Relaxed structures: CaMnCl6

One point defect at a time was put into a sheet of CaMnCl6: Cl vacancy; Mn-on-Cl antisite; Ca vacancy. The perfect cell has 32 atoms. Its lattice was held, and the atoms relaxed.

A sheet of CaMnCl6, spin-polarized, relaxed in PBEsol:
32
Lattice="6.5013 -11.2606 0 6.5013 11.2606 0 0 0 15.81" pbc="T T F"
Cl 5.589 -9.084 6.573
Cl 8.33 -7.498 6.573
Cl 5.585 -5.917 6.573
Cl 2.338 -3.454 6.573
Cl 8.84 -3.454 6.573
Cl 5.079 -1.867 6.573
Cl 11.58 -1.867 6.573
Cl 2.335 -0.287 6.573
Cl 8.836 -0.287 6.573
Cl 5.589 2.177 6.573
Cl 8.33 3.763 6.573
Cl 5.585 5.343 6.573
Ca 6.501 -11.253 7.905
Mn 6.501 -7.5 7.905
Ca 3.251 -5.623 7.905
Ca 9.752 -5.623 7.905
Mn 3.251 -1.869 7.905
Mn 9.752 -1.869 7.905
Ca 6.501 0.007 7.905
Mn 6.501 3.761 7.905
Cl 7.414 -9.084 9.237
Cl 4.673 -7.498 9.237
Cl 7.417 -5.917 9.237
Cl 4.163 -3.454 9.237
Cl 10.664 -3.454 9.237
Cl 1.422 -1.867 9.237
Cl 7.924 -1.867 9.237
Cl 4.167 -0.287 9.237
Cl 10.668 -0.287 9.237
Cl 7.414 2.177 9.237
Cl 4.673 3.763 9.237
Cl 7.417 5.343 9.237

A sheet of CaMnCl6, spin-polarized, relaxed in r2SCAN:
32
Lattice="6.5589 -11.3603 0 6.5589 11.3603 0 0 0 15.81" pbc="T T F"
Cl 5.633 -9.167 6.563
Cl 8.409 -7.567 6.563
Cl 5.635 -5.963 6.563
Cl 2.353 -3.487 6.563
Cl 8.912 -3.487 6.563
Cl 5.129 -1.887 6.563
Cl 11.688 -1.887 6.563
Cl 2.356 -0.283 6.563
Cl 8.915 -0.283 6.563
Cl 5.633 2.193 6.563
Cl 8.409 3.793 6.563
Cl 5.635 5.397 6.563
Ca 6.559 -11.353 7.905
Mn 6.559 -7.566 7.905
Ca 3.279 -5.673 7.905
Ca 9.838 -5.673 7.905
Mn 3.279 -1.886 7.905
Mn 9.838 -1.886 7.905
Ca 6.559 0.007 7.905
Mn 6.559 3.794 7.905
Cl 7.485 -9.167 9.247
Cl 4.709 -7.567 9.247
Cl 7.483 -5.963 9.247
Cl 4.206 -3.487 9.247
Cl 10.764 -3.487 9.247
Cl 1.43 -1.887 9.247
Cl 7.988 -1.887 9.247
Cl 4.203 -0.283 9.247
Cl 10.762 -0.283 9.247
Cl 7.485 2.193 9.247
Cl 4.709 3.793 9.247
Cl 7.483 5.397 9.247

A neutral Cl vacancy in a sheet of CaMnCl6, 32-atom cell, spin-polarized, relaxed in PBEsol:
31
Lattice="6.5013 -11.2606 0 6.5013 11.2606 0 0 0 15.81" pbc="T T F"
Cl 11.377 -1.33 5.992
Cl 8.376 -0.281 6.046
Cl 8.984 -3.396 6.391
Cl 5.007 -1.861 6.376
Cl 2.518 -3.837 6.501
Cl 2.07 -0.699 6.52
Cl 5.38 -6.92 6.581
Cl 5.298 2.42 6.829
Cl 8.491 -7.224 6.931
Cl 8.267 3.536 6.852
Cl 5.8 5.544 6.934
Mn 9.638 -1.502 7.426
Mn 3.273 -2.145 7.786
Ca 6.283 0.091 7.758
Ca 9.893 5.351 8.039
Ca 9.91 -5.278 8.133
Ca 6.395 10.7 8.102
Mn 6.469 3.793 8.202
Mn 6.766 -7.26 8.368
Cl 10.365 0.351 8.49
Cl 10.979 -2.738 8.848
Cl 7.963 -1.699 8.924
Cl 7.228 -9.466 8.99
Cl 4.453 -3.605 9.033
Cl 4.023 -0.464 9.104
Cl 1.519 -2.384 9.219
Cl 7.112 2.024 9.457
Cl 4.694 4.071 9.562
Cl 7.657 5.153 9.56
Cl 7.798 -5.69 9.696
Cl 5.008 -7.208 9.765

A neutral Cl vacancy in a sheet of CaMnCl6, 32-atom cell, spin-polarized, relaxed in r2SCAN:
31
Lattice="6.5589 -11.3603 0 6.5589 11.3603 0 0 0 15.81" pbc="T T F"
Cl 11.487 -1.371 6.013
Cl 8.468 -0.265 6.064
Cl 9.031 -3.418 6.418
Cl 5.066 -1.905 6.376
Cl 5.436 -6.889 6.537
Cl 2.526 -3.873 6.492
Cl 2.109 -0.698 6.511
Cl 5.346 2.417 6.799
Cl 8.336 3.57 6.821
Cl 8.578 -7.27 6.895
Cl 5.826 5.583 6.904
Mn 9.725 -1.516 7.46
Mn 3.305 -2.173 7.79
Ca 6.335 0.081 7.761
Ca 9.968 5.392 8.032
Ca 9.993 -5.322 8.15
Ca 6.476 10.819 8.113
Mn 6.518 3.818 8.183
Mn 6.827 -7.326 8.338
Cl 10.479 0.36 8.522
Cl 11.065 -2.773 8.896
Cl 7.354 -9.54 8.986
Cl 8.03 -1.691 8.973
Cl 4.487 -3.656 9.051
Cl 4.064 -0.477 9.126
Cl 1.526 -2.407 9.23
Cl 7.194 2.042 9.449
Cl 4.72 4.075 9.556
Cl 7.701 5.212 9.551
Cl 5.032 -7.334 9.734
Cl 7.835 -5.702 9.684

A neutral Ca vacancy in a sheet of CaMnCl6, 32-atom cell, spin-polarized, relaxed in PBEsol:
31
Lattice="6.5013 -11.2606 0 6.5013 11.2606 0 0 0 15.81" pbc="T T F"
Cl 8.312 -7.439 6.533
Cl 5.544 -5.962 6.537
Cl 2.398 -3.467 6.527
Cl 8.916 -3.464 6.531
Cl 5.069 -1.822 6.543
Cl 8.798 -0.331 6.536
Cl 5.582 2.181 6.571
Cl 8.329 3.75 6.573
Cl 5.596 5.345 6.571
Cl 5.64 -9.146 6.737
Cl 2.275 -0.296 6.718
Cl 11.62 -1.782 6.758
Mn 6.501 -7.496 7.905
Mn 3.253 -1.869 7.898
Mn 9.75 -1.869 7.912
Ca 6.501 0.023 7.905
Mn 6.501 3.759 7.905
Ca 3.267 5.63 7.905
Ca 9.736 5.63 7.905
Cl 7.363 -9.146 9.073
Cl 1.383 -1.782 9.052
Cl 10.728 -0.296 9.092
Cl 7.421 2.181 9.239
Cl 4.674 3.75 9.237
Cl 7.406 5.345 9.239
Cl 4.691 -7.439 9.277
Cl 7.459 -5.962 9.273
Cl 4.087 -3.464 9.279
Cl 10.605 -3.467 9.283
Cl 7.934 -1.822 9.267
Cl 4.204 -0.331 9.274
